Relaxed structures from a DFT study of interstitial N at the coincidence interface of tetragonal MoSi2(110) with two sheets of graphene

They can include metastable forms and reference structures, such as a clean host or a free molecule. Learned potentials proposed many of the starting structures, and made any amorphous part.

A periodic cell (C52Mo24NSi48), relaxed in r2SCAN+rVV10 with the first 38 atoms held:
125
Lattice="9.0194 0 0 4.4882 7.8234 0 0.1431 -0.2157 21.3268" pbc="T T T"
C 0.229 -0.022 15.705
C 7.858 0.377 15.692
C 2.656 0.578 15.69
C 1.267 0.98 15.689
C 5.082 1.182 15.696
C 3.694 1.58 15.695
C 7.508 1.781 15.691
C 6.119 2.185 15.692
C 9.935 2.381 15.688
C 8.547 2.784 15.687
C 3.344 2.985 15.715
C 10.973 3.387 15.701
C 5.771 3.59 15.687
C 4.384 3.991 15.701
C 8.198 4.189 15.678
C 6.811 4.592 15.677
C 10.623 4.79 15.678
C 9.237 5.19 15.684
C 4.03 5.392 15.701
C 11.661 5.792 15.689
C 6.461 5.994 15.694
C 5.07 6.396 15.718
C 8.884 6.595 15.711
C 7.495 6.999 15.694
C 11.312 7.197 15.695
C 9.923 7.601 15.713
Si 2.821 0.325 19.046
Si 11.767 5.507 19.044
Si 7.336 0.313 19.058
Si 5.017 1.593 19.059
Si 9.534 1.587 19.059
Mo 2.789 2.919 19.106
Mo 7.305 2.905 19.115
Si 5.071 4.234 19.056
Si 9.578 4.234 19.067
Si 7.263 5.503 19.064
Mo 5.035 6.819 19.105
Mo 9.533 6.828 19.109
Si 2.661 0.524 2.219
Si 7.172 0.524 2.22
Si 4.898 1.821 2.219
Si 9.409 1.82 2.219
Mo 2.648 3.129 2.218
Mo 7.157 3.128 2.22
Si 4.904 4.436 2.221
Si 9.416 4.436 2.221
Si 7.143 5.732 2.221
Si 11.654 5.732 2.22
Mo 4.891 7.039 2.218
Mo 9.401 7.04 2.22
Mo 3.779 1.173 4.471
Mo 8.293 1.172 4.471
Si 1.531 2.481 4.471
Si 6.039 2.481 4.47
Si 3.766 3.774 4.476
Si 8.278 3.777 4.474
Mo 6.022 5.086 4.474
Mo 10.538 5.082 4.474
Si 3.775 6.394 4.476
Si 8.283 6.391 4.474
Si 6.009 7.687 4.47
Si 10.521 7.687 4.47
Si 2.663 0.519 6.743
Si 7.175 0.541 6.74
Si 4.899 1.804 6.737
Si 9.411 1.826 6.747
Mo 2.658 3.125 6.723
Mo 7.162 3.133 6.704
Si 4.919 4.435 6.742
Si 7.137 5.73 6.749
Si 11.641 5.734 6.744
Mo 4.883 7.045 6.723
Mo 9.4 7.035 6.703
Si 9.424 4.438 6.751
Mo 3.78 1.11 8.888
Mo 8.3 1.234 8.898
Mo 5.993 5.07 8.901
Mo 10.57 5.1 8.909
Si 1.556 2.463 9.017
Si 6.077 2.472 8.973
Si 3.804 3.542 8.967
Si 8.253 3.828 8.959
Si 8.307 6.339 8.951
Si 12.762 6.627 8.97
Si 5.994 7.707 9.01
Si 10.489 7.699 8.976
N 3.763 5.083 9.745
C 0.185 -0.099 12.441
C 3.999 0.103 12.417
C 2.61 0.506 12.427
C 6.426 0.704 12.425
C 5.038 1.107 12.425
C 8.853 1.306 12.415
C 7.464 1.708 12.421
C 2.26 1.911 12.44
C 9.893 2.311 12.429
C 4.688 2.511 12.448
C 7.114 3.112 12.439
C 9.541 3.713 12.428
C 8.153 4.114 12.429
C 10.582 4.715 12.432
C 7.802 5.519 12.424
C 6.412 5.921 12.433
C 10.228 6.121 12.421
C 8.839 6.522 12.421
C 11.267 7.124 12.435
C 6.061 7.326 12.436
C 3.3 2.914 12.461
C 5.727 3.513 12.45
C 2.95 4.315 12.476
C 5.374 4.918 12.46
C 3.987 5.318 12.485
C 12.655 6.721 12.461
Mo 3.921 0.958 21.307
Mo 8.433 0.955 21.309
Si 1.68 2.27 21.27
Si 6.19 2.268 21.272
Si 3.9 3.556 21.27
Si 8.41 3.555 21.274
Mo 6.167 4.867 21.311
Mo 10.677 4.869 21.309
Si 3.923 6.18 21.268
Si 8.432 6.182 21.272
Si 6.144 7.466 21.268
Si 10.653 7.467 21.271

A periodic cell (C52Mo24NSi48), relaxed in r2SCAN+rVV10 with the first 38 atoms held:
125
Lattice="9.0194 0 0 4.4882 7.8234 0 0.1431 -0.2157 21.3268" pbc="T T T"
C 0.229 -0.022 15.705
C 7.858 0.377 15.692
C 2.656 0.578 15.69
C 1.267 0.98 15.689
C 5.082 1.182 15.696
C 3.694 1.58 15.695
C 7.508 1.781 15.691
C 6.119 2.185 15.692
C 9.935 2.381 15.688
C 8.547 2.784 15.687
C 3.344 2.985 15.715
C 10.973 3.387 15.701
C 5.771 3.59 15.687
C 4.384 3.991 15.701
C 8.198 4.189 15.678
C 6.811 4.592 15.677
C 10.623 4.79 15.678
C 9.237 5.19 15.684
C 4.03 5.392 15.701
C 11.661 5.792 15.689
C 6.461 5.994 15.694
C 5.07 6.396 15.718
C 8.884 6.595 15.711
C 7.495 6.999 15.694
C 11.312 7.197 15.695
C 9.923 7.601 15.713
Si 2.821 0.325 19.046
Si 11.767 5.507 19.044
Si 7.336 0.313 19.058
Si 5.017 1.593 19.059
Si 9.534 1.587 19.059
Mo 2.789 2.919 19.106
Mo 7.305 2.905 19.115
Si 5.071 4.234 19.056
Si 9.578 4.234 19.067
Si 7.263 5.503 19.064
Mo 5.035 6.819 19.105
Mo 9.533 6.828 19.109
Si 2.658 0.524 2.221
Si 7.167 0.524 2.221
Si 4.897 1.821 2.22
Si 9.405 1.82 2.222
Mo 2.644 3.128 2.221
Mo 7.154 3.127 2.219
Si 4.903 4.436 2.221
Si 9.412 4.436 2.221
Si 7.14 5.732 2.221
Si 11.649 5.732 2.221
Mo 4.888 7.039 2.221
Mo 9.398 7.04 2.218
Mo 3.78 1.17 4.474
Mo 8.283 1.174 4.475
Si 1.524 2.479 4.474
Si 6.036 2.482 4.477
Si 3.763 3.775 4.471
Si 8.27 3.775 4.473
Mo 6.023 5.083 4.473
Mo 10.528 5.085 4.473
Si 3.768 6.393 4.471
Si 8.281 6.392 4.473
Si 6.007 7.689 4.474
Si 10.515 7.686 4.477
Si 2.664 0.526 6.748
Si 7.18 0.522 6.746
Si 4.882 1.822 6.743
Si 9.397 1.818 6.75
Mo 2.639 3.125 6.704
Mo 7.143 3.132 6.726
Si 9.411 4.431 6.75
Si 4.902 4.453 6.741
Si 7.139 5.736 6.748
Si 11.647 5.716 6.742
Mo 4.89 7.044 6.705
Mo 9.407 7.035 6.725
Si 1.496 -0.084 8.95
Mo 3.803 1.186 8.9
Mo 8.257 1.158 8.907
Mo 10.525 5.025 8.902
Mo 6.021 5.143 8.899
Si 1.548 2.43 8.953
Si 5.998 2.713 8.969
Si 3.724 3.785 8.976
Si 8.248 3.794 9.026
Si 3.803 6.384 8.984
Si 8.299 6.371 9.014
Si 10.548 7.458 8.97
N 6.03 1.175 9.75
C 0.252 -0.113 12.424
C 4.068 0.09 12.45
C 2.678 0.491 12.425
C 8.919 1.292 12.42
C 2.327 1.896 12.426
C 9.958 2.296 12.415
C 3.368 2.897 12.44
C 7.18 3.096 12.444
C 5.793 3.495 12.439
C 9.606 3.699 12.41
C 8.218 4.099 12.421
C 3.017 4.301 12.42
C 10.646 4.703 12.404
C 5.441 4.902 12.403
C 4.052 5.305 12.421
C 7.87 5.505 12.416
C 6.48 5.907 12.4
C 10.294 6.109 12.432
C 8.906 6.507 12.438
C 12.72 6.708 12.433
C 6.127 7.311 12.415
C 6.493 0.69 12.487
C 5.104 1.091 12.486
C 7.529 1.692 12.458
C 4.754 2.494 12.464
C 11.332 7.112 12.458
Mo 3.919 0.959 21.308
Mo 8.431 0.954 21.31
Si 1.678 2.269 21.271
Si 6.188 2.268 21.272
Si 3.899 3.556 21.271
Si 8.408 3.554 21.274
Mo 6.165 4.868 21.311
Mo 10.675 4.868 21.309
Si 3.921 6.18 21.269
Si 8.431 6.182 21.273
Si 6.143 7.466 21.269
Si 10.651 7.466 21.271

A periodic cell (C52Mo24NSi48), relaxed in r2SCAN+rVV10 with the first 38 atoms held:
125
Lattice="9.0194 0 0 4.4882 7.8234 0 0.1431 -0.2157 21.3268" pbc="T T T"
C 0.229 -0.022 15.705
C 7.858 0.377 15.692
C 2.656 0.578 15.69
C 1.267 0.98 15.689
C 5.082 1.182 15.696
C 3.694 1.58 15.695
C 7.508 1.781 15.691
C 6.119 2.185 15.692
C 9.935 2.381 15.688
C 8.547 2.784 15.687
C 3.344 2.985 15.715
C 10.973 3.387 15.701
C 5.771 3.59 15.687
C 4.384 3.991 15.701
C 8.198 4.189 15.678
C 6.811 4.592 15.677
C 10.623 4.79 15.678
C 9.237 5.19 15.684
C 4.03 5.392 15.701
C 11.661 5.792 15.689
C 6.461 5.994 15.694
C 5.07 6.396 15.718
C 8.884 6.595 15.711
C 7.495 6.999 15.694
C 11.312 7.197 15.695
C 9.923 7.601 15.713
Si 2.821 0.325 19.046
Si 11.767 5.507 19.044
Si 7.336 0.313 19.058
Si 5.017 1.593 19.059
Si 9.534 1.587 19.059
Mo 2.789 2.919 19.106
Mo 7.305 2.905 19.115
Si 5.071 4.234 19.056
Si 9.578 4.234 19.067
Si 7.263 5.503 19.064
Mo 5.035 6.819 19.105
Mo 9.533 6.828 19.109
Si 2.657 0.524 2.22
Si 7.169 0.523 2.222
Si 4.896 1.82 2.221
Si 9.408 1.819 2.221
Mo 2.645 3.127 2.219
Mo 7.155 3.127 2.222
Si 4.903 4.435 2.221
Si 9.414 4.435 2.221
Si 7.14 5.731 2.222
Si 11.651 5.732 2.221
Mo 4.89 7.039 2.219
Mo 9.398 7.04 2.221
Mo 3.775 1.173 4.475
Mo 8.291 1.169 4.475
Si 1.527 2.481 4.477
Si 6.035 2.478 4.475
Si 3.762 3.774 4.472
Si 8.274 3.774 4.472
Mo 6.02 5.084 4.474
Mo 10.534 5.082 4.473
Si 3.772 6.391 4.473
Si 8.28 6.391 4.472
Si 6.007 7.685 4.477
Si 10.518 7.687 4.475
Si 2.671 0.52 6.744
Si 7.177 0.526 6.75
Si 4.888 1.816 6.748
Si 9.394 1.822 6.745
Mo 2.634 3.131 6.725
Mo 7.151 3.124 6.705
Si 4.902 4.43 6.747
Si 9.414 4.451 6.744
Si 7.139 5.714 6.743
Si 11.65 5.736 6.749
Mo 4.898 7.035 6.726
Mo 9.403 7.041 6.705
Mo 3.75 1.15 8.901
Mo 8.317 1.192 8.905
Si 6.056 2.427 8.947
Mo 6.008 5.025 8.9
Mo 10.539 5.14 8.902
Si 6.008 -0.086 8.953
Si 10.513 2.711 8.974
Si 3.741 3.791 9.011
Si 8.233 3.786 8.988
Si 3.789 6.377 9.02
Si 8.317 6.378 8.982
Si 6.04 7.454 8.973
N 1.525 1.17 9.748
C 0.241 -0.054 12.444
C 4.053 0.147 12.439
C 6.482 0.747 12.425
C 5.093 1.15 12.429
C 8.91 1.35 12.443
C 7.521 1.751 12.429
C 4.744 2.553 12.435
C 3.354 2.955 12.448
C 7.17 3.155 12.436
C 5.783 3.555 12.428
C 9.595 3.755 12.435
C 8.207 4.157 12.435
C 3.005 4.359 12.431
C 10.634 4.76 12.418
C 5.43 4.96 12.412
C 4.041 5.362 12.426
C 7.858 5.562 12.432
C 6.469 5.966 12.423
C 10.282 6.165 12.418
C 8.893 6.565 12.433
C 12.71 6.766 12.429
C 11.321 7.168 12.426
C 6.117 7.37 12.449
C 2.666 0.549 12.464
C 2.316 1.953 12.469
C 9.948 2.353 12.459
Mo 3.92 0.958 21.308
Mo 8.432 0.954 21.31
Si 1.678 2.269 21.271
Si 6.189 2.267 21.272
Si 3.899 3.556 21.271
Si 8.409 3.554 21.274
Mo 6.165 4.867 21.311
Mo 10.676 4.869 21.309
Si 3.922 6.18 21.269
Si 8.431 6.182 21.273
Si 6.143 7.466 21.269
Si 10.651 7.466 21.271

A periodic cell (C52Mo24NSi48), relaxed in r2SCAN+rVV10 with the first 38 atoms held:
125
Lattice="9.0194 0 0 4.4882 7.8234 0 0.1431 -0.2157 21.3268" pbc="T T T"
C 0.229 -0.022 15.705
C 7.858 0.377 15.692
C 2.656 0.578 15.69
C 1.267 0.98 15.689
C 5.082 1.182 15.696
C 3.694 1.58 15.695
C 7.508 1.781 15.691
C 6.119 2.185 15.692
C 9.935 2.381 15.688
C 8.547 2.784 15.687
C 3.344 2.985 15.715
C 10.973 3.387 15.701
C 5.771 3.59 15.687
C 4.384 3.991 15.701
C 8.198 4.189 15.678
C 6.811 4.592 15.677
C 10.623 4.79 15.678
C 9.237 5.19 15.684
C 4.03 5.392 15.701
C 11.661 5.792 15.689
C 6.461 5.994 15.694
C 5.07 6.396 15.718
C 8.884 6.595 15.711
C 7.495 6.999 15.694
C 11.312 7.197 15.695
C 9.923 7.601 15.713
Si 2.821 0.325 19.046
Si 11.767 5.507 19.044
Si 7.336 0.313 19.058
Si 5.017 1.593 19.059
Si 9.534 1.587 19.059
Mo 2.789 2.919 19.106
Mo 7.305 2.905 19.115
Si 5.071 4.234 19.056
Si 9.578 4.234 19.067
Si 7.263 5.503 19.064
Mo 5.035 6.819 19.105
Mo 9.533 6.828 19.109
Si 2.657 0.521 2.219
Si 7.168 0.52 2.22
Si 4.895 1.817 2.22
Si 9.406 1.816 2.221
Mo 2.644 3.126 2.221
Mo 7.154 3.124 2.221
Si 4.903 4.433 2.221
Si 9.413 4.433 2.221
Si 7.141 5.729 2.22
Si 11.651 5.73 2.221
Mo 4.888 7.036 2.218
Mo 9.398 7.037 2.218
Mo 3.777 1.165 4.471
Mo 8.286 1.164 4.474
Si 1.524 2.475 4.474
Si 6.036 2.474 4.471
Si 3.762 3.772 4.47
Si 8.274 3.771 4.475
Mo 6.021 5.082 4.472
Mo 10.53 5.083 4.474
Si 3.771 6.387 4.476
Si 8.281 6.388 4.471
Si 6.005 7.681 4.471
Si 10.515 7.683 4.477
Si 2.652 0.52 6.744
Si 7.172 0.531 6.746
Si 4.88 1.82 6.738
Mo 2.638 3.122 6.702
Mo 7.159 3.123 6.705
Si 4.916 4.423 6.738
Si 7.143 5.723 6.746
Si 11.644 5.714 6.745
Mo 4.885 7.024 6.724
Mo 9.399 7.042 6.724
Si 9.399 1.809 6.75
Si 9.417 4.435 6.751
Mo 3.721 1.184 8.889
Mo 8.257 1.15 8.911
Mo 6.067 5.052 8.893
Mo 10.561 5.093 8.908
Si 5.841 -0.002 8.972
Si 6.041 2.508 8.976
Si 10.51 2.519 8.952
Si 3.752 3.729 8.975
Si 8.301 3.728 8.959
Si 3.951 6.24 8.97
Si 8.275 6.404 9.015
Si 6.012 7.651 9.012
N 11.659 7.043 9.754
C 0.282 -0.036 12.442
C 2.709 0.569 12.435
C 8.951 1.37 12.416
C 7.56 1.771 12.437
C 2.359 1.974 12.428
C 9.99 2.375 12.416
C 4.786 2.574 12.448
C 3.398 2.977 12.44
C 7.212 3.176 12.444
C 5.825 3.576 12.441
C 9.638 3.778 12.419
C 8.249 4.178 12.433
C 3.048 4.38 12.433
C 10.676 4.783 12.425
C 5.474 4.982 12.426
C 4.084 5.385 12.445
C 7.901 5.583 12.44
C 6.513 5.986 12.433
C 6.16 7.389 12.436
C 4.098 0.167 12.455
C 6.524 0.767 12.471
C 5.136 1.17 12.46
C 10.326 6.187 12.465
C 8.937 6.587 12.458
C 12.752 6.787 12.471
C 11.363 7.189 12.486
Mo 3.919 0.957 21.308
Mo 8.431 0.953 21.309
Si 1.678 2.268 21.27
Si 6.188 2.266 21.272
Si 3.899 3.555 21.271
Si 8.409 3.553 21.274
Mo 6.165 4.865 21.31
Mo 10.676 4.867 21.309
Si 3.922 6.178 21.268
Si 8.431 6.181 21.272
Si 6.143 7.465 21.269
Si 10.651 7.465 21.27

A periodic cell (C52Mo24NSi48), relaxed in r2SCAN+rVV10 with the first 38 atoms held:
125
Lattice="9.0194 0 0 4.4882 7.8234 0 0.1431 -0.2157 21.3268" pbc="T T T"
C 0.229 -0.022 15.705
C 7.858 0.377 15.692
C 2.656 0.578 15.69
C 1.267 0.98 15.689
C 5.082 1.182 15.696
C 3.694 1.58 15.695
C 7.508 1.781 15.691
C 6.119 2.185 15.692
C 9.935 2.381 15.688
C 8.547 2.784 15.687
C 3.344 2.985 15.715
C 10.973 3.387 15.701
C 5.771 3.59 15.687
C 4.384 3.991 15.701
C 8.198 4.189 15.678
C 6.811 4.592 15.677
C 10.623 4.79 15.678
C 9.237 5.19 15.684
C 4.03 5.392 15.701
C 11.661 5.792 15.689
C 6.461 5.994 15.694
C 5.07 6.396 15.718
C 8.884 6.595 15.711
C 7.495 6.999 15.694
C 11.312 7.197 15.695
C 9.923 7.601 15.713
Si 2.821 0.325 19.046
Si 11.767 5.507 19.044
Si 7.336 0.313 19.058
Si 5.017 1.593 19.059
Si 9.534 1.587 19.059
Mo 2.789 2.919 19.106
Mo 7.305 2.905 19.115
Si 5.071 4.234 19.056
Si 9.578 4.234 19.067
Si 7.263 5.503 19.064
Mo 5.035 6.819 19.105
Mo 9.533 6.828 19.109
Si 2.661 0.523 2.22
Si 7.171 0.522 2.22
Si 4.898 1.819 2.219
Si 9.408 1.818 2.22
Mo 2.647 3.127 2.221
Mo 7.157 3.126 2.219
Si 4.905 4.434 2.222
Si 9.414 4.434 2.221
Si 7.144 5.73 2.221
Si 11.652 5.731 2.221
Mo 4.891 7.037 2.221
Mo 9.4 7.038 2.218
Mo 3.783 1.168 4.471
Mo 8.288 1.171 4.472
Si 1.528 2.479 4.47
Si 6.041 2.478 4.471
Si 3.767 3.775 4.474
Si 8.276 3.772 4.476
Mo 6.028 5.079 4.475
Mo 10.531 5.084 4.474
Si 3.772 6.388 4.475
Si 8.284 6.391 4.476
Si 6.01 7.684 4.471
Si 10.519 7.684 4.471
Si 2.663 0.536 6.739
Si 7.172 0.516 6.745
Si 4.9 1.822 6.742
Si 9.409 1.801 6.741
Mo 2.651 3.13 6.704
Mo 7.168 3.122 6.724
Si 4.914 4.435 6.749
Si 9.43 4.431 6.745
Si 7.13 5.73 6.745
Mo 4.889 7.032 6.705
Mo 9.393 7.039 6.723
Si 11.646 5.727 6.751
Mo 8.286 1.115 8.895
Mo 3.791 1.223 8.887
Si 3.744 3.823 8.949
Mo 6.05 5.097 8.907
Mo 10.504 5.064 8.91
Si 1.569 2.468 8.984
Si 6.06 2.457 9.006
Si 8.31 3.541 8.97
Si 3.794 6.341 8.959
Si 8.247 6.618 8.966
Si 5.975 7.693 8.981
Si 10.501 7.702 9.011
N 8.284 5.081 9.751
C 0.215 -0.05 12.431
C 4.028 0.151 12.445
C 2.64 0.555 12.443
C 6.456 0.752 12.437
C 5.068 1.155 12.439
C 8.883 1.355 12.425
C 7.494 1.756 12.433
C 2.29 1.959 12.436
C 9.922 2.359 12.433
C 4.718 2.559 12.438
C 3.33 2.961 12.434
C 5.757 3.561 12.435
C 9.568 3.762 12.442
C 2.979 4.364 12.419
C 10.607 4.765 12.416
C 5.406 4.966 12.418
C 4.016 5.368 12.42
C 6.446 5.97 12.445
C 10.255 6.171 12.43
C 12.683 6.771 12.426
C 11.294 7.173 12.434
C 6.091 7.375 12.439
C 7.146 3.161 12.452
C 8.181 4.163 12.47
C 7.831 5.569 12.476
C 8.867 6.571 12.461
Mo 3.921 0.958 21.308
Mo 8.433 0.953 21.309
Si 1.679 2.269 21.271
Si 6.19 2.267 21.272
Si 3.9 3.555 21.27
Si 8.41 3.553 21.274
Mo 6.166 4.867 21.311
Mo 10.677 4.867 21.309
Si 3.923 6.179 21.268
Si 8.432 6.181 21.272
Si 6.144 7.466 21.269
Si 10.652 7.466 21.27

A slab (C52Mo24NSi48), relaxed in r2SCAN+rVV10 with the first 38 atoms held:
125
Lattice="9.0194 0 0 4.4882 7.8234 0 0 0 30.99" pbc="T T F"
C 7.858 0.377 9.85
C 2.656 0.578 9.848
C 1.267 0.98 9.848
C 7.508 1.781 9.849
C 9.935 2.381 9.847
C 8.547 2.784 9.845
C 5.771 3.59 9.845
C 8.198 4.189 9.836
C 6.811 4.592 9.836
C 10.623 4.79 9.837
C 9.237 5.19 9.842
C 11.661 5.792 9.847
C 5.082 1.182 9.855
C 3.694 1.58 9.854
C 6.119 2.185 9.851
C 3.344 2.985 9.873
C 1.954 3.387 9.86
C 4.384 3.991 9.859
C 4.03 5.392 9.86
C 6.461 5.994 9.852
C 5.07 6.396 9.876
C 8.884 6.595 9.87
C 7.495 6.999 9.852
C 11.312 7.197 9.853
C 9.923 7.601 9.871
C 4.717 7.801 9.863
Si 2.821 0.325 13.205
Si 7.336 0.313 13.216
Si 5.017 1.593 13.217
Si 9.534 1.587 13.218
Si 5.071 4.234 13.215
Si 9.578 4.234 13.225
Si 7.263 5.503 13.223
Si 11.767 5.507 13.202
Mo 2.789 2.919 13.265
Mo 7.305 2.905 13.273
Mo 5.035 6.819 13.263
Mo 9.533 6.828 13.267
C 4.005 0.122 6.488
C 2.617 0.523 6.488
C 6.432 0.724 6.488
C 5.043 1.125 6.488
C 8.858 1.325 6.487
C 7.47 1.727 6.488
C 2.265 1.927 6.488
C 9.897 2.329 6.487
C 4.692 2.529 6.488
C 3.304 2.931 6.489
C 7.119 3.131 6.487
C 5.731 3.532 6.488
C 9.545 3.733 6.487
C 8.157 4.134 6.487
C 2.953 4.334 6.488
C 10.584 4.736 6.488
C 5.379 4.936 6.487
C 3.991 5.338 6.489
C 7.806 5.538 6.487
C 6.418 5.939 6.488
C 10.233 6.14 6.488
C 8.844 6.541 6.488
C 12.659 6.742 6.489
C 11.271 7.143 6.489
C 6.066 7.343 6.488
C 4.678 7.745 6.489
Si 1.679 2.27 15.435
Si 6.189 2.268 15.436
Si 3.899 3.556 15.434
Si 8.409 3.554 15.438
Si 3.922 6.18 15.432
Si 8.431 6.182 15.437
Si 6.143 7.466 15.433
Si 10.652 7.466 15.435
Mo 3.92 0.958 15.471
Mo 8.432 0.954 15.472
Mo 6.165 4.868 15.474
Mo 10.675 4.869 15.471
Si 2.803 0.309 17.718
Si 7.313 0.308 17.716
Si 5.041 1.606 17.717
Si 9.551 1.604 17.716
Mo 2.789 2.913 17.713
Mo 7.298 2.911 17.713
Si 5.046 4.218 17.718
Si 9.556 4.22 17.716
Si 7.284 5.515 17.719
Si 11.794 5.516 17.716
Mo 5.033 6.823 17.715
Mo 9.542 6.824 17.714
Mo 3.921 0.961 19.973
Mo 8.431 0.96 19.97
Si 1.673 2.266 19.975
Si 6.181 2.264 19.981
Si 3.906 3.559 19.981
Si 8.414 3.558 19.976
Mo 6.166 4.863 19.973
Mo 10.675 4.865 19.97
Si 3.915 6.175 19.971
Si 8.423 6.176 19.975
Si 6.152 7.472 19.975
Si 10.66 7.473 19.972
Si 7.328 0.303 22.243
Mo 2.793 2.922 22.233
Mo 7.294 2.902 22.233
Si 11.778 5.521 22.243
Mo 5.039 6.822 22.204
Mo 9.536 6.826 22.204
Si 2.81 0.316 22.254
Si 5.037 1.593 22.259
Si 9.553 1.601 22.251
Si 5.05 4.231 22.259
Si 9.553 4.223 22.251
Si 7.277 5.508 22.254
Mo 8.482 0.931 24.393
Mo 3.95 0.972 24.415
Mo 6.137 4.852 24.415
Mo 10.624 4.893 24.393
Si 6.367 2.129 24.518
Si 1.66 2.297 24.535
Si 8.427 3.527 24.535
Si 3.72 3.696 24.517
Si 3.917 6.21 24.488
Si 8.391 6.219 24.461
Si 6.184 7.428 24.461
Si 10.658 7.437 24.488
N 5.043 2.912 25.314

A slab (C52Mo24NSi48), relaxed in r2SCAN+rVV10 with the first 38 atoms held:
125
Lattice="9.0194 0 0 4.4882 7.8234 0 0 0 30.99" pbc="T T F"
C 7.858 0.377 9.85
C 2.656 0.578 9.848
C 1.267 0.98 9.848
C 7.508 1.781 9.849
C 9.935 2.381 9.847
C 8.547 2.784 9.845
C 5.771 3.59 9.845
C 8.198 4.189 9.836
C 6.811 4.592 9.836
C 10.623 4.79 9.837
C 9.237 5.19 9.842
C 11.661 5.792 9.847
C 5.082 1.182 9.855
C 3.694 1.58 9.854
C 6.119 2.185 9.851
C 3.344 2.985 9.873
C 1.954 3.387 9.86
C 4.384 3.991 9.859
C 4.03 5.392 9.86
C 6.461 5.994 9.852
C 5.07 6.396 9.876
C 8.884 6.595 9.87
C 7.495 6.999 9.852
C 11.312 7.197 9.853
C 9.923 7.601 9.871
C 4.717 7.801 9.863
Si 2.821 0.325 13.205
Si 7.336 0.313 13.216
Si 5.017 1.593 13.217
Si 9.534 1.587 13.218
Si 5.071 4.234 13.215
Si 9.578 4.234 13.225
Si 7.263 5.503 13.223
Si 11.767 5.507 13.202
Mo 2.789 2.919 13.265
Mo 7.305 2.905 13.273
Mo 5.035 6.819 13.263
Mo 9.533 6.828 13.267
C 4.014 0.154 6.485
C 2.626 0.555 6.485
C 6.441 0.755 6.485
C 5.052 1.157 6.485
C 8.867 1.357 6.485
C 7.479 1.759 6.485
C 2.275 1.959 6.485
C 9.906 2.361 6.485
C 4.701 2.561 6.485
C 3.313 2.962 6.486
C 7.128 3.163 6.484
C 5.74 3.564 6.485
C 9.555 3.764 6.484
C 8.166 4.166 6.484
C 2.962 4.366 6.486
C 10.593 4.768 6.485
C 5.388 4.968 6.485
C 4 5.37 6.486
C 7.815 5.57 6.485
C 6.427 5.971 6.485
C 10.242 6.171 6.486
C 8.853 6.573 6.486
C 12.668 6.773 6.486
C 11.28 7.175 6.486
C 6.076 7.375 6.485
C 4.687 7.777 6.486
Si 1.679 2.269 15.435
Si 6.189 2.268 15.437
Si 3.899 3.556 15.435
Si 8.409 3.554 15.439
Si 3.922 6.18 15.433
Si 8.431 6.182 15.437
Si 6.143 7.466 15.434
Si 10.652 7.466 15.435
Mo 3.92 0.959 15.469
Mo 8.432 0.954 15.472
Mo 6.166 4.867 15.473
Mo 10.676 4.868 15.47
Si 2.803 0.308 17.719
Si 7.311 0.307 17.718
Si 5.039 1.603 17.719
Si 9.55 1.604 17.715
Mo 2.788 2.912 17.712
Mo 7.299 2.912 17.715
Si 5.046 4.22 17.716
Si 9.557 4.221 17.719
Si 7.285 5.516 17.719
Si 11.793 5.516 17.719
Mo 5.033 6.823 17.715
Mo 9.542 6.824 17.709
Mo 3.923 0.953 19.969
Mo 8.43 0.956 19.97
Si 1.67 2.264 19.972
Si 6.178 2.264 19.98
Si 3.907 3.56 19.973
Si 8.419 3.559 19.98
Mo 6.167 4.868 19.97
Mo 10.673 4.871 19.97
Si 3.914 6.174 19.979
Si 8.429 6.179 19.977
Si 6.152 7.473 19.979
Si 10.656 7.469 19.977
Si 7.325 0.316 22.232
Si 9.547 1.602 22.248
Mo 2.789 2.912 22.192
Mo 7.298 2.912 22.221
Si 5.05 4.222 22.248
Si 7.271 5.508 22.232
Mo 5.033 6.824 22.221
Mo 9.542 6.824 22.232
Si 2.811 0.316 22.269
Si 5.029 1.601 22.269
Si 9.568 4.223 22.269
Si 11.785 5.508 22.269
Mo 3.924 0.953 24.432
Mo 8.442 0.962 24.403
Si 1.701 2.282 24.45
Si 3.876 3.542 24.45
Mo 6.155 4.862 24.403
Mo 10.673 4.871 24.432
Si 6.207 2.283 24.512
Si 8.39 3.541 24.513
Si 8.356 6.136 24.502
Si 3.944 6.19 24.512
Si 6.121 7.457 24.512
Si 10.729 7.511 24.502
N 9.541 6.826 25.608
